Relaxed point defects in Ba3SeGe4 (Pnma)

Each is one defect in a periodic cell, named by the atoms that it adds and removes. Nearby atoms may have rearranged, and its site needn't be the most stable one. Unless it was free, the lattice is the bulk crystal's, which may come from another functional.

One interstitial Ge atom (Ba24Ge33Se8, charge +3, atomic moments summing to 0.5 μB), loosely relaxed in r2SCAN:
65
Lattice="-9.0505 0 8.8411 -9.0505 0 -8.8411 0 -12.9236 0" pbc="T T T"
Ge -9.188 -3.197 -7.217
Ba -11.451 -5.731 -6.489
Ba -11.414 -0.674 -6.5
Ba -9.434 -9.658 -5.339
Ge -13.004 -10.996 -4.929
Ge -13.028 -8.395 -4.946
Ge -6.078 -9.66 -4.773
Se -9.051 -6.424 -4.453
Se -9.033 -12.898 -4.442
Ge -5.095 -4.495 -4.06
Ge -11.97 -3.201 -4.132
Ge -5.079 -1.855 -4.061
Ba -8.515 -3.205 -3.864
Ge -13.549 -9.703 -2.83
Ge -4.383 -9.663 -2.813
Ba -6.571 -12.158 -2.496
Ba -6.582 -7.13 -2.505
Ba -11.293 -7.144 -2.192
Ba -11.21 -12.267 -2.14
Ba -2.114 -12.206 -2.046
Ba -2.115 -7.131 -2.029
Ge -8.885 -9.635 -1.676
Ba -13.489 -3.243 -0.896
Ba -4.042 -3.184 -0.929
Ge -10.194 -2.94 -0.799
Ge -7.502 -3.639 -0.638
Ge -0.655 -4.522 -0.453
Ge -0.682 -1.902 -0.466
Ge -16.628 -3.181 -0.333
Ge -8.459 -1.355 -0.189
Se -4.534 -12.918 -0.053
Se -4.543 -6.404 -0.056
Ge -9.348 -5.214 -0.13
Se -13.534 -12.921 -0.032
Se -13.564 -6.448 -0.036
Ge -10.603 -9.683 0.32
Ge -1.562 -9.676 0.278
Ge -17.487 -10.956 0.394
Ge -8.427 -10.967 0.408
Ge -17.516 -8.343 0.378
Ge -8.583 -8.179 0.368
Ba -4.858 -9.658 0.73
Ba -13.998 -9.676 0.834
Ge -8.94 -3.228 1.551
Ba -16.013 -5.755 1.949
Ba -15.996 -0.635 1.97
Ba -6.701 -6.028 2.276
Ba -11.558 -5.761 2.445
Ba -11.454 -0.666 2.383
Ba -6.613 -0.231 2.382
Ge -13.697 -3.178 2.681
Ge -4.66 -3.192 2.75
Ba -9.569 -9.66 3.604
Ge -12.981 -10.999 3.941
Ge -12.96 -8.375 3.93
Ge -6.152 -9.7 4.029
Se -9.074 -12.917 4.415
Se -9.077 -6.413 4.411
Ge -11.987 -3.186 4.641
Ge -5.067 -4.532 4.86
Ge -5.094 -1.921 4.887
Ba -8.625 -3.208 5.274
Ba -6.706 -12.223 6.507
Ba -6.688 -7.153 6.461
Ge -8.987 -9.669 7.138

One interstitial Ge atom (Ba24Ge33Se8, charge -1, atomic moments summing to 0.5 μB), loosely relaxed in r2SCAN:
65
Lattice="-9.0505 0 8.8411 -9.0505 0 -8.8411 0 -12.9236 0" pbc="T T T"
Ge -9.16 -3.245 -7.128
Ba -6.974 -0.745 -6.799
Ba -11.52 -5.735 -6.399
Ba -11.473 -0.725 -6.373
Ba -9.421 -9.68 -5.275
Ge -12.937 -11.011 -4.79
Ge -12.955 -8.399 -4.796
Ge -6.058 -9.698 -4.687
Se -9.026 -12.917 -4.388
Se -9.073 -6.443 -4.439
Ge -12.057 -3.224 -4.106
Ge -5.16 -2.028 -3.971
Ge -5.225 -4.642 -3.95
Ba -8.685 -3.236 -3.504
Ge -13.517 -9.71 -2.714
Ge -4.427 -9.67 -2.703
Ba -6.556 -12.244 -2.41
Ba -6.683 -7.171 -2.366
Ba -11.173 -12.266 -2.013
Ba -11.204 -7.11 -2.042
Ba -2.11 -7.147 -2.015
Ba -2.057 -12.195 -1.934
Ge -9.003 -9.578 -1.722
Ba -13.19 -3.23 -0.862
Ba -4.152 -3.236 -0.845
Ge -9.598 -4.611 -0.404
Ge -0.639 -4.551 -0.375
Ge -9.802 -1.965 -0.386
Ge -0.627 -1.935 -0.383
Ge -16.565 -3.251 -0.274
Ge -7.54 -3.132 -0.283
Se -4.527 -6.453 0.018
Se -13.626 -6.427 -0.018
Se -4.455 -0.071 0.034
Se -13.61 -0.046 0.046
Ge -7.777 -10.666 0.236
Ge -10.765 -9.466 0.19
Ge -1.488 -9.648 0.324
Ge -8.548 -8.193 0.342
Ge -17.451 -10.996 0.427
Ge -17.412 -8.386 0.409
Ba -13.969 -9.708 0.902
Ba -4.735 -9.681 0.908
Ge -9.884 -11.677 0.983
Ge -9.188 -3.224 1.69
Ba -16.028 -5.772 2.007
Ba -6.984 -5.72 1.973
Ba -7.081 -0.532 1.968
Ba -11.46 -5.839 2.343
Ba -11.589 -0.85 2.616
Ge -4.67 -3.209 2.75
Ge -13.711 -3.375 2.796
Ba -9.45 -9.727 3.555
Ge -12.922 -8.422 4.019
Ge -12.945 -11.03 4.072
Ge -6.07 -9.724 4.092
Se -9.051 -6.477 4.409
Se -9.066 -0.091 4.563
Ge -5.178 -4.52 4.845
Ge -12.073 -3.424 4.783
Ge -5.175 -1.901 4.831
Ba -8.658 -3.255 5.325
Ba -6.612 -7.178 6.409
Ba -6.633 -12.239 6.46
Ge -8.924 -9.684 7.168

One interstitial Se atom (Ba24Ge32Se9, charge +2), loosely relaxed in r2SCAN:
65
Lattice="-9.0505 0 8.8411 -9.0505 0 -8.8411 0 -12.9236 0" pbc="T T T"
Ge -9.204 -3.21 -7.221
Ba -11.426 -5.778 -6.5
Ba -11.458 -0.678 -6.472
Ba -9.471 -9.669 -5.323
Ge -12.984 -8.395 -4.947
Ge -6.103 -9.687 -4.797
Se -9.045 -12.912 -4.486
Se -9.015 -6.434 -4.478
Ge -4.98 -4.567 -4.083
Ge -11.954 -3.244 -4.103
Ge -4.933 -1.732 -4.087
Ba -8.626 -3.229 -3.677
Ge -13.549 -9.656 -2.84
Ge -4.409 -9.728 -2.82
Ba -6.72 -12.2 -2.387
Ba -6.619 -7.146 -2.424
Ba -11.254 -12.204 -2.203
Ba -11.31 -7.031 -2.193
Ba -2.103 -7.214 -2
Ge -9.032 -9.482 -1.661
Ba -13.343 -3.234 -0.91
Ba -4.09 -3.26 -0.785
Ge -0.586 -4.58 -0.461
Ge -7.476 -3.528 -0.453
Ge -9.967 -2.878 -0.532
Ge -0.656 -1.935 -0.489
Ge -16.585 -3.187 -0.347
Ge -9.182 -5.422 -0.219
Se -9.018 -0.232 -0.165
Se -13.579 -12.911 -0.076
Se -4.525 -0.031 -0.057
Se -4.491 -6.482 -0.044
Se -13.601 -6.444 -0.018
Ge -1.565 -9.783 0.274
Ge -10.626 -9.546 0.32
Ge -8.649 -7.911 0.329
Ge -17.446 -10.978 0.396
Ge -17.566 -8.359 0.375
Ge -8.361 -10.725 0.473
Ba -14.003 -9.676 0.782
Ba -4.902 -9.714 0.788
Ge -8.86 -3.631 1.642
Ba -16.024 -5.775 1.934
Ba -16.01 -0.637 1.966
Ba -6.83 -0.662 2.092
Ba -11.306 -0.658 2.174
Ba -6.682 -6.065 2.26
Ba -11.429 -5.797 2.32
Ge -13.759 -3.176 2.714
Ge -4.567 -3.26 2.757
Ba -9.504 -9.673 3.561
Ge -13.059 -11.1 3.933
Ge -4.022 -11.002 3.915
Ge -12.975 -8.408 3.937
Ge -6.148 -9.622 4.024
Se -9.054 -0.025 4.362
Se -9.084 -6.479 4.465
Ge -11.953 -3.165 4.747
Ge -5.059 -1.916 4.831
Ge -5.073 -4.537 4.871
Ba -8.572 -3.257 5.23
Ba -6.658 -12.205 6.362
Ba -6.68 -7.163 6.475
Ba -11.163 -12.263 6.744
Ge -8.964 -9.727 7.138

One interstitial Se atom (Ba24Ge32Se9, charge +4), loosely relaxed in r2SCAN:
65
Lattice="-9.0505 0 8.8411 -9.0505 0 -8.8411 0 -12.9236 0" pbc="T T T"
Ge -9.281 -3.286 -7.246
Ba -11.454 -5.873 -6.473
Ba -11.511 -0.682 -6.42
Ba -9.531 -9.709 -5.264
Ge -13.06 -11.035 -4.899
Ge -6.138 -9.941 -4.943
Ge -12.954 -8.411 -4.928
Se -9.021 -6.493 -4.466
Se -9.068 -0.039 -4.458
Ge -4.671 -1.122 -4.208
Ge -12.037 -3.305 -4.138
Ge -5.374 -3.897 -3.876
Ba -8.815 -3.268 -3.629
Ge -4.357 -9.941 -2.894
Ge -13.488 -9.661 -2.822
Ba -6.722 -7.161 -2.345
Ba -6.903 -12.437 -2.141
Ba -11.247 -12.241 -2.133
Ba -11.19 -7.14 -2.09
Ba -2.059 -12.288 -2.009
Ge -9.031 -9.721 -1.646
Ba -13.091 -3.191 -0.889
Ba -4.093 -3.223 -0.712
Ge -9.611 -1.919 -0.562
Ge -9.543 -4.535 -0.534
Ge -16.468 -3.296 -0.454
Ge -7.421 -3.16 -0.387
Se -13.622 -12.901 -0.09
Se -13.584 -6.426 -0.054
Se -4.515 -6.478 -0.044
Se -4.49 -0.021 -0.001
Ge -10.698 -9.725 0.334
Ge -1.595 -9.665 0.293
Ge -17.533 -10.957 0.427
Ge -8.557 -8.36 0.439
Ge -17.608 -8.254 0.404
Ge -8.505 -10.973 0.494
Ba -14.091 -9.688 0.609
Ba -4.955 -9.723 0.82
Ge -9.114 -3.191 1.569
Ba -6.922 -5.784 1.974
Ba -16.004 -0.576 1.983
Ba -15.835 -5.79 2.139
Ba -6.878 -0.652 2.051
Ba -11.221 -0.45 2.056
Ba -11.275 -5.91 2.159
Ge -4.674 -3.264 2.741
Ge -13.612 -2.884 2.788
Ba -9.371 -9.651 3.593
Ge -12.997 -8.655 3.804
Ge -13.42 -11.651 4.137
Ge -6.104 -9.623 4.058
Se -9.064 -12.894 4.383
Se -9.059 -6.431 4.381
Se -13.445 -6.249 4.465
Ge -5.166 -4.534 4.848
Ge -5.064 -1.879 4.818
Ge -12.032 -2.903 4.874
Ba -8.603 -3.222 5.07
Ba -6.623 -12.204 6.343
Ba -6.652 -7.106 6.405
Ba -11.211 -7.18 6.714
Ge -8.91 -9.655 7.167
Ge -9.409 -4.769 8.424
Ge -9.484 -1.897 8.399

One interstitial Se atom (Ba24Ge32Se9, charge -2), loosely relaxed in r2SCAN:
65
Lattice="-9.0505 0 8.8411 -9.0505 0 -8.8411 0 -12.9236 0" pbc="T T T"
Ge -9.13 -3.236 -7.143
Ba -6.919 -5.751 -6.759
Ba -11.46 -5.72 -6.426
Ba -11.483 -0.717 -6.405
Ba -9.428 -9.685 -5.265
Ge -12.963 -8.373 -4.86
Ge -12.995 -10.988 -4.847
Ge -6.075 -9.649 -4.697
Se -9.035 -12.9 -4.491
Se -9.046 -6.475 -4.419
Ge -11.998 -3.238 -4.062
Ge -5.139 -4.569 -3.969
Ge -5.177 -1.944 -3.996
Ba -8.667 -3.172 -3.538
Ge -13.495 -9.652 -2.749
Ge -4.464 -9.642 -2.711
Ba -6.652 -12.239 -2.355
Ba -6.805 -7.207 -2.186
Ba -11.27 -12.252 -2.14
Ba -11.272 -7.027 -2.107
Ba -2.114 -12.194 -1.964
Ba -2.137 -7.138 -2.028
Ge -8.978 -9.955 -1.572
Ba -4.21 -3.224 -0.868
Ba -13.205 -3.17 -0.845
Ge -9.944 -4.118 -0.571
Ge -0.597 -4.562 -0.39
Ge -7.584 -3.096 -0.37
Ge -0.668 -1.947 -0.387
Ge -9.485 -1.384 -0.431
Ge -16.556 -3.211 -0.291
Se -13.6 -12.886 0.006
Se -13.623 -6.453 0.022
Se -4.491 -6.427 0.025
Se -4.512 -0.014 0.033
Se -9.104 -6.551 0.068
Ge -8.809 -11.728 0.346
Ge -1.516 -9.683 0.327
Ge -17.411 -10.949 0.423
Ge -10.515 -9.834 0.414
Ge -17.477 -8.339 0.431
Ge -8.04 -9.112 0.607
Ba -13.892 -9.673 0.915
Ba -4.793 -9.71 0.902
Ge -9.21 -3.009 1.571
Ba -15.979 -0.706 2.009
Ba -6.878 -5.84 2.117
Ba -6.89 -0.68 2.115
Ba -11.354 -5.718 2.305
Ba -11.474 -0.637 2.398
Ge -13.636 -3.25 2.768
Ge -4.626 -3.228 2.782
Ba -9.45 -9.717 3.573
Ge -12.938 -8.362 4.018
Ge -12.956 -10.982 4.061
Ge -6.111 -9.647 4.086
Se -9.057 -6.426 4.464
Se -9.063 -0.001 4.513
Ge -12.029 -3.226 4.756
Ge -5.148 -4.508 4.895
Ge -5.114 -1.896 4.882
Ba -8.673 -3.224 5.309
Ba -6.612 -12.177 6.438
Ba -6.649 -7.16 6.452
Ge -8.954 -9.657 7.179

One interstitial Se atom (Ba24Ge32Se9, charge -1, atomic moments summing to 0.4 μB), loosely relaxed in r2SCAN:
65
Lattice="-9.0505 0 8.8411 -9.0505 0 -8.8411 0 -12.9236 0" pbc="T T T"
Ge -9.132 -3.244 -7.151
Ba -6.923 -5.76 -6.764
Ba -11.456 -5.733 -6.422
Ba -11.467 -0.718 -6.425
Ba -9.434 -9.684 -5.269
Ge -12.987 -8.384 -4.864
Ge -13.015 -11 -4.849
Ge -6.08 -9.64 -4.697
Se -9.041 -12.906 -4.477
Se -9.057 -6.47 -4.406
Ge -11.984 -3.222 -4.061
Ge -5.148 -4.561 -3.964
Ge -5.159 -1.933 -3.996
Ba -8.631 -3.184 -3.536
Ge -13.513 -9.667 -2.757
Ge -4.457 -9.642 -2.717
Ba -6.64 -12.228 -2.368
Ba -6.794 -7.209 -2.212
Ba -11.287 -12.288 -2.147
Ba -11.264 -7.064 -2.101
Ba -2.107 -12.195 -1.969
Ba -2.132 -7.139 -2.024
Ge -9.013 -9.966 -1.599
Ba -4.182 -3.223 -0.867
Ba -13.208 -3.178 -0.837
Ge -9.897 -4.097 -0.539
Ge -0.608 -4.562 -0.396
Ge -7.553 -3.068 -0.355
Ge -0.651 -1.947 -0.397
Ge -9.441 -1.357 -0.38
Ge -16.558 -3.229 -0.298
Se -13.602 -12.893 0.007
Se -13.598 -6.453 0.013
Se -4.515 -6.435 0.036
Se -4.509 -0.01 0.025
Se -9.09 -6.538 0.069
Ge -8.808 -11.711 0.326
Ge -1.521 -9.675 0.331
Ge -17.433 -10.955 0.43
Ge -10.549 -9.869 0.4
Ge -17.475 -8.343 0.432
Ge -8.098 -9.086 0.565
Ba -13.919 -9.676 0.91
Ba -4.812 -9.715 0.89
Ge -9.168 -2.998 1.604
Ba -15.993 -0.711 2.004
Ba -6.872 -5.805 2.119
Ba -6.862 -0.648 2.134
Ba -11.359 -5.711 2.315
Ba -11.478 -0.654 2.41
Ge -13.654 -3.255 2.771
Ge -4.601 -3.222 2.794
Ba -9.481 -9.714 3.574
Ge -12.944 -8.358 4.014
Ge -12.969 -10.979 4.051
Ge -6.124 -9.666 4.09
Se -9.05 -6.432 4.456
Se -9.061 0.001 4.499
Ge -12.03 -3.238 4.75
Ge -5.125 -4.499 4.905
Ge -5.094 -1.886 4.885
Ba -8.672 -3.22 5.311
Ba -6.638 -12.18 6.451
Ba -6.65 -7.154 6.46
Ge -8.958 -9.657 7.183

Ba in place of one Ge atom (Ba25Ge31Se8, charge +2, atomic moments summing to 0.8 μB), relaxed in r2SCAN:
64
Lattice="-9.0505 0 8.8411 -9.0505 0 -8.8411 0 -12.9236 0" pbc="T T T"
Ge -8.806 -11.064 -8.267
Ge -8.795 -8.322 -8.281
Ge -9.052 -3.237 -7.165
Ba -11.4 -5.77 -6.533
Ba -11.388 -0.709 -6.531
Ba -9.543 -9.691 -5.18
Ge -12.928 -11.017 -4.884
Ge -12.922 -8.392 -4.884
Ge -6.077 -9.693 -4.724
Se -8.959 -6.44 -4.492
Se -8.954 -0.033 -4.491
Ge -11.893 -3.23 -4.094
Ge -5.087 -4.55 -3.987
Ge -5.082 -1.925 -3.985
Ge -14.069 -4.545 -3.926
Ba -8.515 -3.241 -3.556
Ge -4.296 -9.702 -2.89
Ge -13.233 -9.705 -2.735
Ba -15.626 -12.24 -2.382
Ba -6.64 -12.184 -2.39
Ba -15.62 -7.156 -2.39
Ba -6.639 -7.209 -2.396
Ba -11.174 -12.593 -2.291
Ba -11.186 -6.796 -2.295
Ba -2.127 -12.275 -2.056
Ba -2.131 -7.12 -2.068
Ge -9.065 -9.697 -1.642
Ba -4.106 -3.23 -0.869
Ba -13.112 -3.231 -0.81
Ge -9.605 -4.555 -0.375
Ge -0.509 -4.562 -0.415
Ge -9.641 -1.939 -0.379
Ge -0.523 -1.933 -0.425
Ge -16.45 -3.232 -0.298
Ge -7.455 -3.212 -0.306
Se -4.525 -12.918 -0.015
Se -4.525 -6.471 -0.023
Se -13.434 -12.65 0.075
Se -13.438 -6.748 0.075
Ge -1.8 -9.688 0.202
Ge -8.564 -10.954 0.476
Ba -11.659 -9.704 0.482
Ge -8.56 -8.415 0.456
Ba -14.948 -9.705 0.901
Ba -5.044 -9.698 0.876
Ge -9.053 -3.229 1.7
Ba -6.91 -5.767 2.006
Ba -15.911 -5.749 2.011
Ba -15.906 -0.716 2.012
Ba -6.903 -0.684 2.026
Ba -11.383 -5.694 2.464
Ba -11.383 -0.786 2.468
Ge -13.606 -3.238 2.769
Ge -4.539 -3.235 2.809
Ge -12.987 -11.042 3.819
Ba -9.296 -9.695 3.757
Ge -12.94 -8.427 3.789
Ge -6.001 -9.701 4.257
Se -8.974 -6.465 4.462
Se -8.978 -0.007 4.467
Ge -11.964 -3.244 4.766
Ge -5.031 -1.933 4.916
Ba -8.554 -3.241 5.315
Ge -8.915 -9.699 7.283

Ba in place of one Ge atom (Ba25Ge31Se8, charge +4), loosely relaxed in r2SCAN:
64
Lattice="-9.0505 0 8.8411 -9.0505 0 -8.8411 0 -12.9236 0" pbc="T T T"
Ge -8.815 -11.066 -8.296
Ge -8.814 -8.298 -8.308
Ge -9.048 -3.234 -7.185
Ba -11.366 -0.696 -6.567
Ba -9.593 -9.68 -5.21
Ge -12.928 -11.013 -4.908
Ge -12.914 -8.375 -4.935
Ge -6.128 -9.681 -4.676
Se -8.965 -6.443 -4.51
Se -8.955 -0.024 -4.51
Ge -11.879 -3.213 -4.078
Ge -5.04 -4.544 -4.011
Ge -5.085 -1.932 -3.988
Ge -14.075 -4.516 -3.896
Ge -14.054 -1.914 -3.898
Ba -8.489 -3.238 -3.6
Ge -13.068 -9.671 -2.752
Ge -4.299 -9.682 -2.846
Ba -6.561 -12.282 -2.486
Ba -11.338 -6.546 -2.451
Ba -11.225 -12.714 -2.355
Ba -15.619 -12.226 -2.363
Ba -15.651 -7.126 -2.357
Ba -6.616 -7.083 -2.428
Ba -2.127 -12.298 -2.064
Ba -2.134 -7.086 -2.083
Ge -8.914 -9.72 -1.734
Ba -4.099 -3.223 -0.867
Ba -13.148 -3.204 -0.769
Ge -0.469 -4.574 -0.439
Ge -9.683 -2.038 -0.397
Ge -0.536 -1.942 -0.448
Ge -9.558 -4.662 -0.346
Ge -16.445 -3.199 -0.311
Ge -7.454 -3.237 -0.319
Se -4.57 -12.89 -0.011
Se -4.531 -6.47 -0.025
Se -13.405 -12.546 0.097
Ge -1.788 -9.683 0.141
Se -13.406 -6.768 0.086
Ge -8.749 -11.047 0.374
Ge -8.308 -8.601 0.377
Ba -11.75 -9.644 0.492
Ba -4.91 -9.691 0.867
Ba -15.003 -9.68 0.956
Ge -9.058 -3.248 1.7
Ba -6.874 -5.765 2.035
Ba -15.911 -5.738 2.002
Ba -15.912 -0.692 1.99
Ba -6.846 -0.74 2.083
Ba -2.316 -5.76 2.247
Ba -11.418 -5.636 2.501
Ba -11.381 -0.767 2.468
Ge -13.614 -3.202 2.758
Ge -4.525 -3.236 2.83
Ba -9.275 -9.707 3.838
Ge -13.017 -8.374 3.843
Ge -13.017 -11.016 3.862
Ge -5.958 -9.673 4.33
Se -8.962 -12.912 4.45
Se -8.978 -6.493 4.418
Ge -11.948 -3.195 4.76
Ba -8.555 -3.234 5.304
Ge -8.9 -9.689 7.262

Ba in place of one Ge atom (Ba25Ge31Se8, charge +3, atomic moments summing to 0.4 μB), loosely relaxed in r2SCAN:
64
Lattice="-9.0505 0 8.8411 -9.0505 0 -8.8411 0 -12.9236 0" pbc="T T T"
Ge -8.831 -11.07 -8.276
Ge -8.819 -8.314 -8.289
Ge -9.05 -3.238 -7.169
Ba -11.391 -5.767 -6.55
Ba -11.377 -0.713 -6.549
Ba -9.573 -9.69 -5.196
Ge -12.92 -11.023 -4.902
Ge -12.916 -8.393 -4.905
Ge -6.101 -9.696 -4.701
Se -8.961 -6.445 -4.499
Se -8.956 -0.028 -4.496
Ge -11.885 -3.23 -4.081
Ge -5.068 -4.555 -4.001
Ge -5.076 -1.94 -3.992
Ge -14.065 -4.541 -3.908
Ge -14.074 -1.934 -3.907
Ba -8.506 -3.242 -3.57
Ge -4.307 -9.699 -2.852
Ge -13.137 -9.706 -2.734
Ba -6.596 -12.271 -2.432
Ba -15.63 -12.25 -2.363
Ba -15.624 -7.147 -2.375
Ba -6.609 -7.126 -2.428
Ba -11.224 -12.689 -2.332
Ba -11.243 -6.69 -2.346
Ba -2.124 -12.294 -2.053
Ba -2.131 -7.096 -2.066
Ge -8.941 -9.696 -1.668
Ba -4.099 -3.23 -0.865
Ba -13.127 -3.227 -0.791
Ge -9.597 -4.559 -0.368
Ge -0.503 -4.564 -0.419
Ge -9.639 -1.94 -0.37
Ge -0.519 -1.935 -0.431
Ge -16.448 -3.232 -0.3
Ge -7.451 -3.21 -0.307
Se -4.536 -12.909 -0.009
Se -4.537 -6.478 -0.016
Se -13.421 -12.614 0.096
Se -13.425 -6.785 0.091
Ge -1.814 -9.686 0.176
Ge -8.633 -11.01 0.379
Ge -8.62 -8.384 0.386
Ba -11.701 -9.7 0.587
Ba -14.99 -9.705 0.913
Ba -5.02 -9.697 0.854
Ge -9.049 -3.227 1.706
Ba -15.916 -5.749 2.004
Ba -6.899 -5.744 2.019
Ba -15.913 -0.717 2.005
Ba -6.884 -0.705 2.046
Ba -11.387 -5.679 2.472
Ba -11.391 -0.796 2.482
Ge -13.605 -3.239 2.761
Ge -4.527 -3.234 2.825
Ba -9.287 -9.694 3.818
Ge -12.974 -8.408 3.837
Ge -13.002 -11.036 3.859
Ge -5.972 -9.706 4.304
Se -8.974 -12.919 4.457
Se -8.97 -6.477 4.451
Ge -11.954 -3.243 4.763
Ba -8.552 -3.241 5.314
Ge -8.918 -9.697 7.279

Ba in place of one Ge atom (Ba25Ge31Se8, charge +1, atomic moments summing to 0.4 μB), relaxed in r2SCAN:
64
Lattice="-9.0505 0 8.8411 -9.0505 0 -8.8411 0 -12.9236 0" pbc="T T T"
Ge -8.81 -11.057 -8.257
Ge -8.798 -8.328 -8.272
Ge -9.054 -3.236 -7.164
Ba -11.409 -5.771 -6.512
Ba -11.4 -0.708 -6.51
Ba -9.533 -9.69 -5.157
Ge -12.919 -11.016 -4.879
Ge -12.91 -8.396 -4.883
Ge -6.085 -9.69 -4.723
Se -8.962 -6.433 -4.476
Se -8.957 -0.037 -4.478
Ge -11.906 -3.229 -4.102
Ge -5.083 -4.549 -3.995
Ge -5.067 -1.92 -3.999
Ba -8.53 -3.241 -3.551
Ge -4.315 -9.703 -2.886
Ge -13.249 -9.703 -2.729
Ba -15.614 -12.234 -2.398
Ba -6.646 -12.194 -2.356
Ba -15.608 -7.16 -2.402
Ba -6.655 -7.207 -2.351
Ba -11.12 -12.511 -2.219
Ba -11.129 -6.887 -2.218
Ba -2.12 -12.263 -2.057
Ba -2.123 -7.132 -2.07
Ge -9.036 -9.695 -1.601
Ba -4.096 -3.228 -0.88
Ba -13.098 -3.232 -0.827
Ge -9.588 -4.56 -0.388
Ge -0.507 -4.561 -0.415
Ge -9.626 -1.936 -0.39
Ge -0.518 -1.931 -0.425
Ge -16.445 -3.234 -0.294
Ge -7.441 -3.212 -0.315
Se -4.492 -6.448 -0.031
Se -4.493 -0.012 -0.019
Se -13.455 -12.686 0.067
Se -13.464 -6.716 0.067
Ge -1.82 -9.688 0.22
Ge -8.604 -11.017 0.461
Ba -11.63 -9.701 0.538
Ge -8.637 -8.332 0.465
Ba -5.184 -9.694 0.836
Ba -14.93 -9.707 0.887
Ge -9.042 -3.233 1.689
Ba -6.925 -5.809 1.973
Ba -15.913 -5.747 2.021
Ba -15.907 -0.72 2.019
Ba -6.927 -0.645 1.984
Ba -11.353 -5.727 2.432
Ba -11.361 -0.766 2.442
Ge -13.588 -3.242 2.756
Ge -4.556 -3.236 2.794
Ba -9.279 -9.691 3.671
Ge -12.999 -11.046 3.827
Ge -12.941 -8.432 3.795
Ge -5.996 -9.698 4.243
Se -8.969 -6.456 4.475
Se -8.975 -0.012 4.474
Ge -11.954 -3.251 4.751
Ge -5.029 -4.547 4.9
Ge -5.043 -1.932 4.898
Ba -8.542 -3.241 5.305
Ge -8.922 -9.699 7.288

Ba in place of one Se atom (Ba25Ge32Se7, charge +2), relaxed in r2SCAN:
64
Lattice="-9.0505 0 8.8411 -9.0505 0 -8.8411 0 -12.9236 0" pbc="T T T"
Ge -9.29 -2.955 -7.01
Ba -6.807 -0.521 -6.643
Ba -9.367 -9.552 -5.276
Ge -12.78 -8.686 -4.872
Ge -6.105 -9.844 -4.714
Ge -12.836 -11.282 -4.644
Se -8.96 -6.451 -4.494
Ba -11.037 -1.653 -4.132
Ge -4.883 -4.603 -3.883
Ge -4.999 -1.914 -3.864
Ge -12.663 -4.318 -3.746
Ge -14.167 -2.181 -3.713
Ba -7.962 -3.516 -3.604
Ge -13.476 -9.759 -2.71
Ge -4.463 -9.772 -2.739
Ba -6.546 -7.239 -2.48
Ba -15.669 -12.305 -2.282
Ba -6.786 -12.297 -2.316
Ba -11.119 -7.11 -2.072
Ba -2.104 -7.122 -2.033
Ba -11.158 -11.884 -1.639
Ge -8.884 -9.626 -1.622
Ge -9.673 -1.874 -0.918
Ba -4.04 -3.184 -0.764
Ge -9.539 -4.471 -0.695
Ba -13.115 -3.181 -0.58
Ge -7.471 -2.974 -0.364
Ge -0.641 -1.838 -0.418
Ge -0.608 -4.421 -0.237
Se -4.581 -12.866 -0.068
Se -13.585 -6.421 -0.062
Ge -16.565 -3.015 -0.091
Se -4.55 -6.422 -0.018
Se -13.553 -12.86 0.133
Ge -1.545 -9.639 0.255
Ge -17.494 -8.295 0.336
Ge -10.532 -9.444 0.389
Ge -8.492 -11.01 0.484
Ge -17.415 -10.881 0.459
Ge -8.243 -8.438 0.469
Ba -4.98 -9.644 0.843
Ba -13.963 -9.601 0.901
Ge -9.36 -3.015 1.362
Ba -2.052 -12.709 1.697
Ba -7.179 -5.623 1.69
Ba -16.027 -5.683 1.88
Ba -6.726 -0.738 2.21
Ba -2.419 -5.923 2.351
Ba -11.495 -5.791 2.39
Ba -11.396 -0.655 2.448
Ge -13.709 -3.219 2.852
Ge -4.281 -3.128 2.887
Ba -9.377 -9.692 3.574
Ge -12.929 -11.007 3.985
Ge -13.039 -8.405 4.022
Ge -5.96 -9.929 4.094
Ge -5.934 -4.405 4.32
Se -9.106 -6.493 4.363
Se -8.963 -0.037 4.445
Ge -11.907 -3.177 4.701
Ba -8.755 -3.239 5.438
Ba -6.503 -7.157 6.219
Ba -11.211 -12.215 6.644
Ge -8.939 -9.704 7.134

Ba in place of one Se atom (Ba25Ge32Se7, charge +4), loosely relaxed in r2SCAN:
64
Lattice="-9.0505 0 8.8411 -9.0505 0 -8.8411 0 -12.9236 0" pbc="T T T"
Ge -9.292 -2.846 -6.99
Ba -9.348 -9.455 -5.322
Ge -12.762 -8.725 -4.855
Ge -6.131 -9.92 -4.687
Ge -12.685 -11.311 -4.557
Se -8.981 -6.467 -4.523
Ba -11.169 -1.499 -4.135
Ge -4.96 -4.595 -3.917
Ge -5.085 -1.931 -3.907
Ge -12.481 -4.225 -3.761
Ge -14.232 -2.278 -3.709
Ba -8.099 -3.583 -3.643
Ge -13.454 -9.798 -2.687
Ge -4.467 -9.78 -2.74
Ba -6.553 -7.243 -2.486
Ba -15.687 -12.364 -2.257
Ba -6.721 -12.311 -2.248
Ba -11.137 -7.116 -2.076
Ba -2.107 -7.106 -2.055
Ge -8.89 -9.63 -1.629
Ba -11.168 -11.86 -1.456
Ge -9.71 -1.905 -1.007
Ba -4.053 -3.182 -0.776
Ge -9.525 -4.471 -0.699
Ba -13.121 -3.23 -0.599
Ge -7.478 -2.927 -0.422
Ge -0.63 -1.79 -0.44
Ge -0.621 -4.352 -0.176
Se -4.575 -12.851 -0.081
Se -13.606 -6.452 -0.072
Ge -16.565 -2.962 -0.074
Se -4.556 -6.401 -0.033
Se -13.566 -12.903 0.158
Ge -1.552 -9.629 0.236
Ge -17.522 -8.265 0.329
Ge -10.495 -9.387 0.42
Ge -8.192 -8.421 0.444
Ge -8.461 -10.977 0.491
Ge -17.412 -10.849 0.495
Ba -4.968 -9.594 0.829
Ba -13.987 -9.595 0.92
Ge -9.346 -2.936 1.307
Ba -2.095 -12.661 1.631
Ba -7.174 -5.567 1.699
Ba -16.043 -5.645 1.846
Ba -6.733 -0.693 2.211
Ba -15.808 -0.513 2.18
Ba -2.453 -5.89 2.34
Ba -11.503 -5.806 2.383
Ba -11.411 -0.695 2.503
Ge -13.683 -3.229 2.828
Ge -4.319 -3.136 2.888
Ba -9.335 -9.713 3.577
Ge -12.913 -10.997 3.978
Ge -13.108 -8.411 4.011
Ge -5.867 -10.074 4.071
Se -9.101 -6.499 4.341
Ge -5.751 -4.607 4.405
Se -8.951 -0.071 4.448
Ge -11.954 -3.181 4.744
Ba -8.728 -3.293 5.426
Ba -6.551 -7.267 6.243
Ba -11.2 -12.218 6.596
Ge -8.931 -9.723 7.15
